Relaxed structures from a DFT study of the etch step (*N)ZrF3 + H2O(g) → *NH + ZrF3(OH)(g) (H2O breaking the last Zr-N back bond; once the site has reacted with 2 HF; Zr in place of the reacting Si atom; the site also has a dative bond to *NH2) on β-Si3N4(0001) with 6.0 NH2 and 6.0 NH per nm²

They can include metastable forms, forms that only their symmetry keeps from distorting, and reference structures, such as a clean host or a free molecule. Many lattices were held, and may come from another functional. Learned potentials proposed many of the starting structures, and made any amorphous part.

A slab (3 F, 47 H, 68 N, 1 O, 44 Si and 1 Zr atoms), relaxed in r2SCAN+rVV10 with the first 60 atoms held:
164
Lattice="13.1581 0 0 -6.5791 11.3953 0 0 0 25" pbc="T T F"
H 10.907 0.976 6
H 6.859 1.361 6
H 1.971 1.461 6
H 4.328 4.775 6
H 0.28 5.159 6
H 8.55 5.26 6
H -2.251 8.573 6
H 6.859 8.958 6
H 1.971 9.058 6
H 4.546 1.866 6.36
H -0.657 2.727 6.36
H 9.269 3.005 6.359
H -2.033 5.664 6.36
H 5.922 6.525 6.36
H 2.689 6.803 6.359
H 4.546 9.463 6.36
H -0.657 10.323 6.36
H -3.89 10.602 6.359
N 8.772 0 7.197
Si 10.487 0.212 7.197
Si 7.731 1.379 7.197
Si 1.52 2.207 7.197
N -0.203 2.392 7.197
N 4.609 2.426 7.197
N 8.752 2.779 7.197
N 2.193 3.798 7.197
Si 3.908 4.011 7.197
Si 1.152 5.177 7.197
Si 8.099 6.006 7.197
N -1.97 6.225 7.197
N 6.376 6.191 7.197
N 2.173 6.577 7.197
N -4.386 7.597 7.197
Si -2.672 7.809 7.197
Si 7.731 8.975 7.197
Si 1.52 9.804 7.197
N -0.203 9.989 7.197
N 4.609 10.023 7.197
N -4.406 10.375 7.197
N 4.386 0 8.649
N 10.985 1.02 8.649
N 1.97 1.372 8.649
N 6.783 1.406 8.649
Si 5.059 1.591 8.649
Si -1.152 2.42 8.649
Si 9.251 3.586 8.649
N -2.193 3.799 8.649
N 4.406 4.818 8.649
N 0.203 5.205 8.649
N 8.549 5.171 8.649
Si -1.52 5.389 8.649
Si 5.427 6.218 8.649
Si 2.672 7.384 8.649
N 4.386 7.597 8.649
N -2.173 8.617 8.649
N 1.97 8.969 8.649
N 6.782 9.003 8.649
Si 5.059 9.188 8.649
Si -1.152 10.017 8.649
Si -3.908 11.183 8.649
N 8.774 0.002 10.114
Si 10.493 0.199 10.104
Si 7.738 1.387 10.103
Si 1.51 2.215 10.091
N -0.22 2.402 10.103
N 4.624 2.416 10.1
N 8.758 2.796 10.101
N 2.197 3.801 10.129
Si 3.918 4.004 10.111
Si 1.164 5.186 10.097
Si 8.079 6.005 10.1
N -1.953 6.21 10.098
N 6.356 6.184 10.097
N 2.176 6.594 10.096
N 8.772 7.59 10.125
Si -2.667 7.793 10.1
Si 7.743 8.983 10.101
Si 1.514 9.806 10.098
N -0.21 9.983 10.092
N 4.625 10.013 10.097
N -4.388 10.376 10.091
N 2 1.346 11.469
Si -1.181 2.414 11.541
N 1.964 8.98 11.548
Si -1.153 9.99 11.546
Si -3.887 11.187 11.544
N 10.976 1.002 11.565
N 6.802 1.411 11.566
Si 5.077 1.576 11.552
Si 9.241 3.611 11.558
N 4.385 4.81 11.567
N 0.224 5.186 11.557
N 8.533 5.183 11.559
Si -1.491 5.387 11.558
Si 5.407 6.199 11.561
Si 2.675 7.409 11.554
N 4.394 7.602 11.641
N -2.168 8.592 11.555
N 6.816 9.033 11.563
Si 5.094 9.184 11.555
N -2.172 11.376 11.632
N -2.194 3.804 11.659
H 2.161 2.011 12.234
N -2.012 6.235 12.948
N 6.429 6.236 12.93
N 2.169 6.553 12.944
N -0.147 9.978 12.926
N 4.608 10.057 12.935
Si 10.466 0.193 13.033
H 0.162 1.376 13.008
Si 7.75 1.354 13.015
N -0.279 2.302 13.042
N 4.59 2.431 12.96
N 8.754 2.736 12.953
Si 1.222 5.128 12.977
Si 8.117 6.036 13.013
Si -2.668 7.813 13.018
Si 7.737 8.995 13.036
Si 1.546 9.788 13.021
N -4.373 10.362 12.971
Si 3.891 4.016 13.058
N 2.185 11.378 13.12
N -4.375 7.622 13.172
N 2.222 3.796 13.269
H 9.512 2.723 13.633
H -2.515 5.616 13.59
H 2.951 6.476 13.6
H 6.059 6.872 13.636
H -3.572 10.225 13.591
H -1.066 2.186 13.705
H 5.309 2.251 13.677
H 4.325 9.428 13.683
H -0.651 10.295 13.744
H 3.523 1.649 13.982
H 2.427 0.548 14.416
N 4.426 4.877 14.447
N 0.272 5.003 14.446
H -0.722 5.193 14.432
N 8.704 5.214 14.415
N -2.206 8.698 14.44
N 2.084 9.006 14.445
N 10.859 1.002 14.504
N 6.813 1.489 14.468
N 6.755 8.928 14.453
H 8.415 4.259 14.566
H 5.405 5.071 14.592
H 1.859 8.042 14.631
O 2.847 1.385 14.688
H -1.233 8.624 14.707
H 6.265 9.784 14.685
H 6.599 0.677 15.029
H 11.754 0.876 14.976
Zr 1.108 2.826 14.966
H 6.972 2.288 15.065
F 0.491 0.889 15.162
H 10.115 1.072 15.185
H 0.665 5.514 15.232
H -2.788 8.48 15.241
H 3.946 4.611 15.302
H 8.689 5.747 15.275
H 7.276 8.623 15.267
H 2.235 9.556 15.277
F -0.49 3.081 16.087
F 2.271 3.695 16.275

A slab (3 F, 47 H, 68 N, 1 O, 44 Si and 1 Zr atoms), relaxed in r2SCAN+rVV10 with the first 60 atoms held:
164
Lattice="13.1581 0 0 -6.5791 11.3953 0 0 0 25" pbc="T T F"
H 10.907 0.976 6
H 6.859 1.361 6
H 1.971 1.461 6
H 4.328 4.775 6
H 0.28 5.159 6
H 8.55 5.26 6
H -2.251 8.573 6
H 6.859 8.958 6
H 1.971 9.058 6
H 4.546 1.866 6.36
H -0.657 2.727 6.36
H 9.269 3.005 6.359
H -2.033 5.664 6.36
H 5.922 6.525 6.36
H 2.689 6.803 6.359
H 4.546 9.463 6.36
H -0.657 10.323 6.36
H -3.89 10.602 6.359
N 8.772 0 7.197
Si 10.487 0.212 7.197
Si 7.731 1.379 7.197
Si 1.52 2.207 7.197
N -0.203 2.392 7.197
N 4.609 2.426 7.197
N 8.752 2.779 7.197
N 2.193 3.798 7.197
Si 3.908 4.011 7.197
Si 1.152 5.177 7.197
Si 8.099 6.006 7.197
N -1.97 6.225 7.197
N 6.376 6.191 7.197
N 2.173 6.577 7.197
N -4.386 7.597 7.197
Si -2.672 7.809 7.197
Si 7.731 8.975 7.197
Si 1.52 9.804 7.197
N -0.203 9.989 7.197
N 4.609 10.023 7.197
N -4.406 10.375 7.197
N 4.386 0 8.649
N 10.985 1.02 8.649
N 1.97 1.372 8.649
N 6.783 1.406 8.649
Si 5.059 1.591 8.649
Si -1.152 2.42 8.649
Si 9.251 3.586 8.649
N -2.193 3.799 8.649
N 4.406 4.818 8.649
N 0.203 5.205 8.649
N 8.549 5.171 8.649
Si -1.52 5.389 8.649
Si 5.427 6.218 8.649
Si 2.672 7.384 8.649
N 4.386 7.597 8.649
N -2.173 8.617 8.649
N 1.97 8.969 8.649
N 6.782 9.003 8.649
Si 5.059 9.188 8.649
Si -1.152 10.017 8.649
Si -3.908 11.183 8.649
N 8.773 0.002 10.117
Si 10.492 0.199 10.104
Si 7.739 1.388 10.103
Si 1.511 2.215 10.091
N -0.22 2.401 10.103
N 4.625 2.416 10.1
N 8.759 2.796 10.1
N 2.197 3.8 10.129
Si 3.918 4.004 10.111
Si 1.164 5.186 10.097
Si 8.079 6.006 10.1
N -1.952 6.21 10.098
N 6.356 6.185 10.097
N 2.176 6.594 10.096
N 8.773 7.591 10.125
Si -2.666 7.793 10.099
Si 7.743 8.984 10.101
Si 1.512 9.806 10.098
N -0.211 9.983 10.091
N 4.625 10.013 10.097
N -4.387 10.376 10.091
N 2.001 1.346 11.468
Si -1.181 2.414 11.541
N 1.958 8.978 11.549
Si -1.152 9.988 11.546
Si -3.886 11.186 11.545
N 10.974 1.003 11.566
N 6.804 1.415 11.567
Si 5.08 1.575 11.55
Si 9.244 3.615 11.555
N 4.386 4.808 11.569
N 0.226 5.185 11.558
N 8.534 5.185 11.557
Si -1.49 5.388 11.56
Si 5.406 6.199 11.56
Si 2.674 7.408 11.554
N 4.393 7.603 11.641
N -2.164 8.589 11.554
N 6.815 9.034 11.563
Si 5.094 9.184 11.555
N -2.169 11.375 11.634
N -2.192 3.805 11.658
H 2.164 2.012 12.232
N 8.756 2.741 12.946
N -2.012 6.235 12.95
N 6.429 6.237 12.929
N 2.169 6.553 12.945
N -0.15 9.983 12.93
N 4.604 10.058 12.935
Si 10.464 0.196 13.035
H 0.169 1.374 12.999
Si 7.754 1.362 13.016
N -0.277 2.297 13.04
N 4.59 2.429 12.957
Si 1.223 5.127 12.978
Si 8.117 6.037 13.012
Si -2.666 7.815 13.02
Si 7.737 8.995 13.036
Si 1.545 9.789 13.021
N -4.373 10.363 12.972
Si 3.894 4.015 13.061
N 2.181 11.381 13.128
N -4.374 7.621 13.171
N 2.225 3.797 13.272
H 9.501 2.743 13.64
H -2.514 5.616 13.592
H 2.948 6.482 13.604
H 6.061 6.877 13.633
H -3.569 10.209 13.588
H -1.064 2.174 13.702
H 5.268 2.207 13.695
H 4.32 9.429 13.682
H -0.612 10.45 13.701
H 3.501 1.635 13.961
H 2.407 0.534 14.39
N 0.273 5 14.447
H -0.72 5.195 14.435
N 8.697 5.212 14.416
N -2.222 8.717 14.43
N 2.092 9.005 14.443
N 10.858 1.003 14.505
N 6.825 1.466 14.479
N 4.434 4.868 14.452
N 6.752 8.925 14.452
H 8.397 4.261 14.568
H 5.41 5.079 14.594
H 1.847 8.047 14.635
O 2.825 1.371 14.663
H -1.237 8.75 14.656
H 6.261 9.78 14.684
H 11.751 0.877 14.982
H 6.843 2.336 14.994
Zr 1.105 2.822 14.966
H 6.818 0.69 15.125
F 0.48 0.888 15.168
H 10.112 1.087 15.181
H 0.669 5.507 15.235
H 3.954 4.607 15.308
H 8.674 5.747 15.274
H -2.755 8.461 15.252
H 7.276 8.623 15.265
H 2.237 9.558 15.274
F -0.489 3.082 16.094
F 2.277 3.68 16.274

A slab (3 F, 47 H, 68 N, 1 O, 44 Si and 1 Zr atoms), relaxed in r2SCAN+rVV10 with the first 60 atoms held:
164
Lattice="13.1581 0 0 -6.5791 11.3953 0 0 0 25" pbc="T T F"
H 10.907 0.976 6
H 6.859 1.361 6
H 1.971 1.461 6
H 4.328 4.775 6
H 0.28 5.159 6
H 8.55 5.26 6
H -2.251 8.573 6
H 6.859 8.958 6
H 1.971 9.058 6
H 4.546 1.866 6.36
H -0.657 2.727 6.36
H 9.269 3.005 6.359
H -2.033 5.664 6.36
H 5.922 6.525 6.36
H 2.689 6.803 6.359
H 4.546 9.463 6.36
H -0.657 10.323 6.36
H -3.89 10.602 6.359
N 8.772 0 7.197
Si 10.487 0.212 7.197
Si 7.731 1.379 7.197
Si 1.52 2.207 7.197
N -0.203 2.392 7.197
N 4.609 2.426 7.197
N 8.752 2.779 7.197
N 2.193 3.798 7.197
Si 3.908 4.011 7.197
Si 1.152 5.177 7.197
Si 8.099 6.006 7.197
N -1.97 6.225 7.197
N 6.376 6.191 7.197
N 2.173 6.577 7.197
N -4.386 7.597 7.197
Si -2.672 7.809 7.197
Si 7.731 8.975 7.197
Si 1.52 9.804 7.197
N -0.203 9.989 7.197
N 4.609 10.023 7.197
N -4.406 10.375 7.197
N 4.386 0 8.649
N 10.985 1.02 8.649
N 1.97 1.372 8.649
N 6.783 1.406 8.649
Si 5.059 1.591 8.649
Si -1.152 2.42 8.649
Si 9.251 3.586 8.649
N -2.193 3.799 8.649
N 4.406 4.818 8.649
N 0.203 5.205 8.649
N 8.549 5.171 8.649
Si -1.52 5.389 8.649
Si 5.427 6.218 8.649
Si 2.672 7.384 8.649
N 4.386 7.597 8.649
N -2.173 8.617 8.649
N 1.97 8.969 8.649
N 6.782 9.003 8.649
Si 5.059 9.188 8.649
Si -1.152 10.017 8.649
Si -3.908 11.183 8.649
N 8.774 0.004 10.122
Si 10.492 0.198 10.098
Si 7.74 1.393 10.102
Si 1.508 2.21 10.088
N -0.222 2.4 10.097
N 4.637 2.414 10.101
N 8.756 2.797 10.098
N 2.197 3.798 10.147
Si 3.92 3.993 10.109
Si 1.162 5.183 10.105
Si 8.085 6.006 10.106
N -1.94 6.22 10.096
N 6.359 6.189 10.089
N 2.171 6.595 10.098
N -4.382 7.592 10.122
Si -2.664 7.798 10.104
Si 7.743 8.98 10.101
Si 1.506 9.811 10.099
N -0.217 9.983 10.096
N 4.624 10.014 10.096
N -4.385 10.371 10.093
N 2.028 1.341 11.45
Si -1.205 2.424 11.533
Si 5.409 6.214 11.543
Si 2.669 7.422 11.546
N 10.986 1.002 11.56
N 6.808 1.415 11.563
Si 5.088 1.566 11.554
Si 9.234 3.622 11.555
N -2.202 3.815 11.604
N 4.403 4.802 11.566
N 0.23 5.178 11.581
N 8.526 5.191 11.566
Si -1.499 5.386 11.552
N 4.384 7.606 11.629
N -2.16 8.584 11.565
N 1.959 8.989 11.552
N 6.809 9.027 11.559
Si 5.093 9.186 11.554
Si -1.148 9.983 11.568
Si -3.89 11.17 11.555
N -2.17 11.371 11.668
H 2.329 1.972 12.189
H 0.649 2.847 12.806
N 4.56 2.437 12.93
N 8.779 2.725 12.933
N -2.023 6.228 12.947
N 6.406 6.238 12.907
N 2.176 6.566 12.942
N 4.59 10.053 12.939
Si 10.469 0.208 13.008
Si 7.739 1.378 13.027
N -0.229 2.357 12.977
Si 1.179 5.194 13.035
Si 8.086 6.031 13.042
Si -2.68 7.813 13.033
Si 7.728 8.973 13.039
Si 1.548 9.803 13.027
N -0.145 9.988 12.951
N -4.437 10.38 12.98
H 0.09 1.393 13.074
Si 3.976 4.039 13.06
N 8.771 0.004 13.162
N -4.378 7.609 13.154
N 2.268 3.889 13.302
H -2.369 5.55 13.627
H 2.944 6.523 13.613
H 6.036 6.854 13.63
H 4.193 9.415 13.631
H -0.508 10.636 13.649
H 4.332 1.817 13.699
H 9.383 2.959 13.722
H -3.691 10.328 13.677
H 2.035 3.238 14.058
N 0.166 5.058 14.441
H -0.63 5.691 14.431
N -2.245 8.707 14.437
N 6.738 8.842 14.439
N 2.14 9.004 14.435
N 11.057 0.944 14.498
N 6.766 1.325 14.453
N 4.482 4.889 14.466
N 8.339 5.252 14.543
H 8.012 4.295 14.593
H 5.457 5.081 14.647
H 1.82 8.066 14.627
H -1.266 8.879 14.617
H 6.181 2.124 14.66
H 6.119 9.596 14.689
H 1.385 0.97 14.821
F 10.808 3.774 14.792
H 9.23 5.288 15.019
H 11.505 0.23 15.068
H 10.299 1.284 15.085
H 7.264 1.033 15.285
O 1.048 1.749 15.274
H 3.976 4.673 15.315
H 0.674 5.21 15.311
H -2.734 8.439 15.281
H 7.189 8.444 15.252
H 2.147 9.569 15.275
Zr -0.649 2.831 15.373
F 11.574 1.9 16.817
F 0.071 3.983 16.79

A slab (3 F, 47 H, 68 N, 1 O, 44 Si and 1 Zr atoms), relaxed in r2SCAN+rVV10 with the first 60 atoms held:
164
Lattice="13.1581 0 0 -6.5791 11.3953 0 0 0 25" pbc="T T F"
H 10.907 0.976 6
H 6.859 1.361 6
H 1.971 1.461 6
H 4.328 4.775 6
H 0.28 5.159 6
H 8.55 5.26 6
H -2.251 8.573 6
H 6.859 8.958 6
H 1.971 9.058 6
H 4.546 1.866 6.36
H -0.657 2.727 6.36
H 9.269 3.005 6.359
H -2.033 5.664 6.36
H 5.922 6.525 6.36
H 2.689 6.803 6.359
H 4.546 9.463 6.36
H -0.657 10.323 6.36
H -3.89 10.602 6.359
N 8.772 0 7.197
Si 10.487 0.212 7.197
Si 7.731 1.379 7.197
Si 1.52 2.207 7.197
N -0.203 2.392 7.197
N 4.609 2.426 7.197
N 8.752 2.779 7.197
N 2.193 3.798 7.197
Si 3.908 4.011 7.197
Si 1.152 5.177 7.197
Si 8.099 6.006 7.197
N -1.97 6.225 7.197
N 6.376 6.191 7.197
N 2.173 6.577 7.197
N -4.386 7.597 7.197
Si -2.672 7.809 7.197
Si 7.731 8.975 7.197
Si 1.52 9.804 7.197
N -0.203 9.989 7.197
N 4.609 10.023 7.197
N -4.406 10.375 7.197
N 4.386 0 8.649
N 10.985 1.02 8.649
N 1.97 1.372 8.649
N 6.783 1.406 8.649
Si 5.059 1.591 8.649
Si -1.152 2.42 8.649
Si 9.251 3.586 8.649
N -2.193 3.799 8.649
N 4.406 4.818 8.649
N 0.203 5.205 8.649
N 8.549 5.171 8.649
Si -1.52 5.389 8.649
Si 5.427 6.218 8.649
Si 2.672 7.384 8.649
N 4.386 7.597 8.649
N -2.173 8.617 8.649
N 1.97 8.969 8.649
N 6.782 9.003 8.649
Si 5.059 9.188 8.649
Si -1.152 10.017 8.649
Si -3.908 11.183 8.649
N 8.774 0.003 10.111
Si 10.492 0.199 10.103
Si 7.737 1.39 10.104
Si 1.514 2.218 10.091
N -0.218 2.399 10.109
N 4.628 2.418 10.093
N 8.768 2.792 10.094
N 2.197 3.806 10.139
Si 3.921 3.998 10.109
Si 1.165 5.19 10.095
Si 8.082 6.004 10.099
N -1.956 6.21 10.095
N 6.357 6.181 10.095
N 2.176 6.598 10.099
N 8.772 7.589 10.124
Si -2.669 7.796 10.1
Si 7.737 8.977 10.101
Si 1.506 9.812 10.097
N -0.219 9.984 10.096
N 4.624 10.012 10.097
N -4.393 10.372 10.095
N 2.007 1.356 11.465
Si 9.253 3.603 11.55
N 8.548 5.18 11.55
Si -3.897 11.187 11.548
N 10.983 0.993 11.571
N 6.798 1.423 11.554
Si 5.08 1.582 11.552
Si -1.166 2.396 11.559
N 4.399 4.799 11.568
N 0.22 5.205 11.558
Si -1.503 5.381 11.551
Si 5.409 6.2 11.558
Si 2.668 7.427 11.552
N 4.386 7.599 11.643
N -2.174 8.594 11.56
N 1.947 8.987 11.551
N 6.8 8.99 11.554
Si 5.087 9.181 11.555
Si -1.163 9.999 11.557
N -2.18 11.385 11.643
N -2.175 3.79 11.667
H 2.271 2.003 12.208
H 0.278 1.36 12.946
N 4.537 2.44 12.92
N 8.756 2.738 12.923
N -2.039 6.221 12.938
N 6.429 6.221 12.924
N 4.583 10.051 12.94
N -4.471 10.373 12.936
Si 10.426 0.19 13.025
Si 7.717 1.386 13.035
Si 1.196 5.196 12.977
Si 8.116 6.017 13.008
N 2.159 6.596 12.96
Si -2.682 7.815 13.017
Si 7.721 8.974 13.032
Si 1.517 9.804 13.021
N -0.179 9.974 12.952
N -0.233 2.247 13.07
Si 3.91 4.025 13.056
N 2.148 11.391 13.104
N -4.382 7.608 13.174
N 2.219 3.88 13.294
H -2.571 5.601 13.557
H 2.95 6.499 13.602
H 6.073 6.864 13.631
H 4.195 9.415 13.639
H 4.332 1.811 13.692
H -1.01 2.061 13.725
H 9.451 2.788 13.662
H -0.614 10.508 13.7
H -4.119 10.763 13.802
H -0.779 5.286 14.326
N 4.426 4.906 14.442
N 0.205 5.064 14.446
N 8.685 5.191 14.419
N 6.739 8.885 14.445
N 2.114 9.034 14.441
N 10.786 0.994 14.506
N 6.923 1.552 14.538
N -2.161 8.592 14.489
H 6.355 2.39 14.602
H 8.342 4.255 14.591
H 5.407 5.082 14.594
H 1.861 8.078 14.634
H -1.152 8.575 14.608
H 6.078 9.63 14.614
H 6.376 0.799 14.945
F 2.198 1.256 14.877
Zr 1.211 2.968 14.907
H -2.244 10.326 15.025
H 11.62 0.891 15.067
H 9.993 1.145 15.116
H 0.552 5.669 15.188
H 3.933 4.696 15.303
H 8.641 5.743 15.266
H -2.59 8.137 15.29
H 7.236 8.643 15.292
H 2.121 9.608 15.274
O -1.992 11.23 15.333
H 3.762 0.333 15.411
F -0.4 2.471 15.923
F 2.19 3.889 16.311

A slab (3 F, 47 H, 68 N, 1 O, 44 Si and 1 Zr atoms), relaxed in r2SCAN+rVV10 with the first 60 atoms held:
164
Lattice="13.1581 0 0 -6.5791 11.3953 0 0 0 25" pbc="T T F"
H 10.907 0.976 6
H 6.859 1.361 6
H 1.971 1.461 6
H 4.328 4.775 6
H 0.28 5.159 6
H 8.55 5.26 6
H -2.251 8.573 6
H 6.859 8.958 6
H 1.971 9.058 6
H 4.546 1.866 6.36
H -0.657 2.727 6.36
H 9.269 3.005 6.359
H -2.033 5.664 6.36
H 5.922 6.525 6.36
H 2.689 6.803 6.359
H 4.546 9.463 6.36
H -0.657 10.323 6.36
H -3.89 10.602 6.359
N 8.772 0 7.197
Si 10.487 0.212 7.197
Si 7.731 1.379 7.197
Si 1.52 2.207 7.197
N -0.203 2.392 7.197
N 4.609 2.426 7.197
N 8.752 2.779 7.197
N 2.193 3.798 7.197
Si 3.908 4.011 7.197
Si 1.152 5.177 7.197
Si 8.099 6.006 7.197
N -1.97 6.225 7.197
N 6.376 6.191 7.197
N 2.173 6.577 7.197
N -4.386 7.597 7.197
Si -2.672 7.809 7.197
Si 7.731 8.975 7.197
Si 1.52 9.804 7.197
N -0.203 9.989 7.197
N 4.609 10.023 7.197
N -4.406 10.375 7.197
N 4.386 0 8.649
N 10.985 1.02 8.649
N 1.97 1.372 8.649
N 6.783 1.406 8.649
Si 5.059 1.591 8.649
Si -1.152 2.42 8.649
Si 9.251 3.586 8.649
N -2.193 3.799 8.649
N 4.406 4.818 8.649
N 0.203 5.205 8.649
N 8.549 5.171 8.649
Si -1.52 5.389 8.649
Si 5.427 6.218 8.649
Si 2.672 7.384 8.649
N 4.386 7.597 8.649
N -2.173 8.617 8.649
N 1.97 8.969 8.649
N 6.782 9.003 8.649
Si 5.059 9.188 8.649
Si -1.152 10.017 8.649
Si -3.908 11.183 8.649
N 8.777 0.01 10.122
Si 10.497 0.204 10.108
Si 7.742 1.397 10.098
Si 1.511 2.213 10.096
N -0.219 2.405 10.107
N 4.632 2.42 10.087
N 8.767 2.796 10.099
N 2.202 3.802 10.149
Si 3.923 3.998 10.109
Si 1.161 5.182 10.097
Si 8.082 6.004 10.098
N -1.952 6.213 10.095
N 6.355 6.185 10.097
N 2.172 6.594 10.101
N 8.771 7.588 10.112
Si -2.669 7.798 10.102
Si 7.736 8.974 10.098
Si 1.509 9.817 10.094
N -0.214 9.985 10.091
N 4.616 10.01 10.096
N -4.392 10.369 10.096
N 2.004 1.349 11.47
N 6.794 1.427 11.547
Si 5.075 1.565 11.53
N -2.181 8.604 11.55
N 1.966 9 11.546
N 6.787 8.977 11.543
N 10.994 1.004 11.572
Si -1.156 2.415 11.569
Si 9.246 3.608 11.563
N 4.419 4.795 11.577
N 0.219 5.175 11.552
N 8.535 5.179 11.551
Si -1.504 5.394 11.558
Si 5.416 6.211 11.562
Si 2.648 7.422 11.553
Si 5.078 9.178 11.553
Si -1.158 9.989 11.554
Si -3.899 11.179 11.553
N -2.177 11.378 11.634
N -2.187 3.803 11.678
N 4.37 7.592 11.664
H 2.17 1.98 12.252
N 4.528 2.41 12.909
N 8.734 2.734 12.943
N 6.431 6.23 12.937
N -2.014 6.265 12.933
N 2.076 6.603 12.948
N -0.153 9.995 12.934
N 4.586 10.056 12.936
Si 10.468 0.213 13.035
Si 7.713 1.362 13.01
Si 3.936 4.005 13.048
Si 1.17 5.153 12.992
Si 8.131 6.038 13.003
Si -2.678 7.842 13.039
Si 7.718 8.984 13.018
Si 1.537 9.811 13.016
N -4.46 10.377 12.954
H 0.269 1.472 13.109
N -0.219 2.368 13.053
N -4.387 7.628 13.125
N 8.761 0.006 13.154
N 2.278 3.926 13.38
H 4.083 1.755 13.545
H 9.469 2.726 13.647
H -2.501 5.657 13.597
H 6.109 6.919 13.62
H -0.516 10.633 13.641
H 2.77 6.682 13.684
H 4.228 9.423 13.651
H -0.941 2.365 13.776
H -4.504 11.002 13.758
H -0.839 4.923 14.283
N 6.706 1.3 14.42
H 5.634 4.864 14.441
N 0.16 4.966 14.432
N 8.717 5.229 14.41
N 6.739 8.894 14.438
N 2.106 9.014 14.445
N 10.827 1.03 14.511
N 4.653 4.612 14.538
N -2.199 8.539 14.528
H 6.088 2.091 14.551
H 8.397 4.294 14.617
H -1.214 8.758 14.608
H 6.113 9.665 14.627
F 1.85 1.166 14.725
H 1.665 8.143 14.703
H -2.74 9.339 14.829
H 11.72 1.083 14.986
H 4.181 5.396 14.979
Zr 1.406 3.097 15.144
H 10.094 0.966 15.204
H 0.316 5.661 15.157
H 8.794 5.799 15.243
H 7.201 1.087 15.277
H 7.266 8.654 15.27
H 2.171 9.625 15.25
H 4.129 3.38 15.551
H 3.846 1.796 15.678
O 3.518 2.661 15.947
F -0.279 2.483 15.963
F 1.842 4.486 16.461

A slab (3 F, 47 H, 68 N, 1 O, 44 Si and 1 Zr atoms), relaxed in r2SCAN+rVV10 with the first 60 atoms held:
164
Lattice="13.1581 0 0 -6.5791 11.3953 0 0 0 25" pbc="T T F"
H 10.907 0.976 6
H 6.859 1.361 6
H 1.971 1.461 6
H 4.328 4.775 6
H 0.28 5.159 6
H 8.55 5.26 6
H -2.251 8.573 6
H 6.859 8.958 6
H 1.971 9.058 6
H 4.546 1.866 6.36
H -0.657 2.727 6.36
H 9.269 3.005 6.359
H -2.033 5.664 6.36
H 5.922 6.525 6.36
H 2.689 6.803 6.359
H 4.546 9.463 6.36
H -0.657 10.323 6.36
H -3.89 10.602 6.359
N 8.772 0 7.197
Si 10.487 0.212 7.197
Si 7.731 1.379 7.197
Si 1.52 2.207 7.197
N -0.203 2.392 7.197
N 4.609 2.426 7.197
N 8.752 2.779 7.197
N 2.193 3.798 7.197
Si 3.908 4.011 7.197
Si 1.152 5.177 7.197
Si 8.099 6.006 7.197
N -1.97 6.225 7.197
N 6.376 6.191 7.197
N 2.173 6.577 7.197
N -4.386 7.597 7.197
Si -2.672 7.809 7.197
Si 7.731 8.975 7.197
Si 1.52 9.804 7.197
N -0.203 9.989 7.197
N 4.609 10.023 7.197
N -4.406 10.375 7.197
N 4.386 0 8.649
N 10.985 1.02 8.649
N 1.97 1.372 8.649
N 6.783 1.406 8.649
Si 5.059 1.591 8.649
Si -1.152 2.42 8.649
Si 9.251 3.586 8.649
N -2.193 3.799 8.649
N 4.406 4.818 8.649
N 0.203 5.205 8.649
N 8.549 5.171 8.649
Si -1.52 5.389 8.649
Si 5.427 6.218 8.649
Si 2.672 7.384 8.649
N 4.386 7.597 8.649
N -2.173 8.617 8.649
N 1.97 8.969 8.649
N 6.782 9.003 8.649
Si 5.059 9.188 8.649
Si -1.152 10.017 8.649
Si -3.908 11.183 8.649
N 8.777 0.005 10.101
Si 10.492 0.199 10.1
Si 7.738 1.387 10.102
Si 1.511 2.211 10.097
N -0.219 2.401 10.111
N 4.625 2.417 10.096
N 8.765 2.79 10.094
N 2.193 3.8 10.145
Si 3.917 3.999 10.109
Si 1.163 5.188 10.096
Si 8.082 6.003 10.097
N -1.954 6.215 10.099
N 6.357 6.176 10.095
N 2.177 6.593 10.095
N 8.772 7.588 10.113
Si -2.67 7.802 10.107
Si 7.737 8.973 10.096
Si 1.515 9.813 10.093
N -0.214 9.988 10.099
N 4.626 10.014 10.093
N -4.387 10.367 10.096
N 1.999 1.344 11.479
N 8.542 5.175 11.546
Si 2.679 7.428 11.539
N 1.995 8.997 11.531
N 6.795 8.982 11.543
Si 5.086 9.178 11.548
Si -3.891 11.176 11.549
N 10.985 0.996 11.565
N 6.798 1.405 11.553
Si 5.084 1.586 11.555
Si -1.175 2.406 11.556
Si 9.244 3.6 11.552
N 4.383 4.806 11.567
N 0.217 5.21 11.559
Si -1.507 5.388 11.558
Si 5.409 6.196 11.556
N 4.394 7.595 11.637
N -2.191 8.605 11.573
Si -1.149 9.994 11.566
N -2.185 3.798 11.664
N -2.176 11.386 11.656
H 2.287 1.996 12.21
H 0.291 1.41 12.933
N 4.548 2.459 12.918
N 8.744 2.733 12.927
N 6.421 6.203 12.928
N 2.169 6.603 12.947
N 4.594 10.048 12.939
Si 10.431 0.184 13.012
Si 7.717 1.365 13.035
Si 1.202 5.21 12.972
Si 8.108 6.014 13
N -2.034 6.219 12.961
Si -2.689 7.807 13.036
Si 7.72 8.963 13.015
Si 1.525 9.795 13.006
N -0.162 9.956 12.952
N -4.435 10.351 12.953
N -0.251 2.274 13.067
Si 3.904 4.034 13.06
N 8.764 7.601 13.121
N 2.158 11.381 13.076
N 2.21 3.884 13.311
H -2.589 5.592 13.554
H 2.954 6.516 13.597
H 6.067 6.847 13.636
H 4.191 9.415 13.632
H -1.027 2.049 13.717
H 9.428 2.805 13.673
H -0.666 9.507 13.729
H 4.492 1.885 13.755
H -4.539 10.969 13.752
H -2.234 11.24 14.059
H -0.767 5.339 14.329
N 0.219 5.116 14.448
N 8.695 5.209 14.415
N 6.752 8.893 14.436
N 2.114 9.027 14.432
N 10.814 0.985 14.493
N 6.941 1.503 14.55
N 4.42 4.905 14.452
N -2.065 8.512 14.477
H 8.342 4.285 14.626
H 5.403 5.078 14.601
H 1.838 8.076 14.622
H 6.067 9.618 14.595
H 6.418 2.359 14.691
H 6.378 0.735 14.898
F 1.839 1.143 14.88
Zr 1.142 3.009 14.914
H -2.481 9.315 14.933
O 4.333 0.033 15.012
H 11.631 0.786 15.053
H 10.032 1.171 15.108
H -1.66 7.875 15.147
H 3.456 0.419 15.168
H 0.578 5.732 15.174
H 8.709 5.787 15.246
H 3.935 4.674 15.311
H 7.26 8.672 15.282
H 2.069 9.606 15.261
F -0.511 2.719 15.927
F 2.265 3.752 16.316
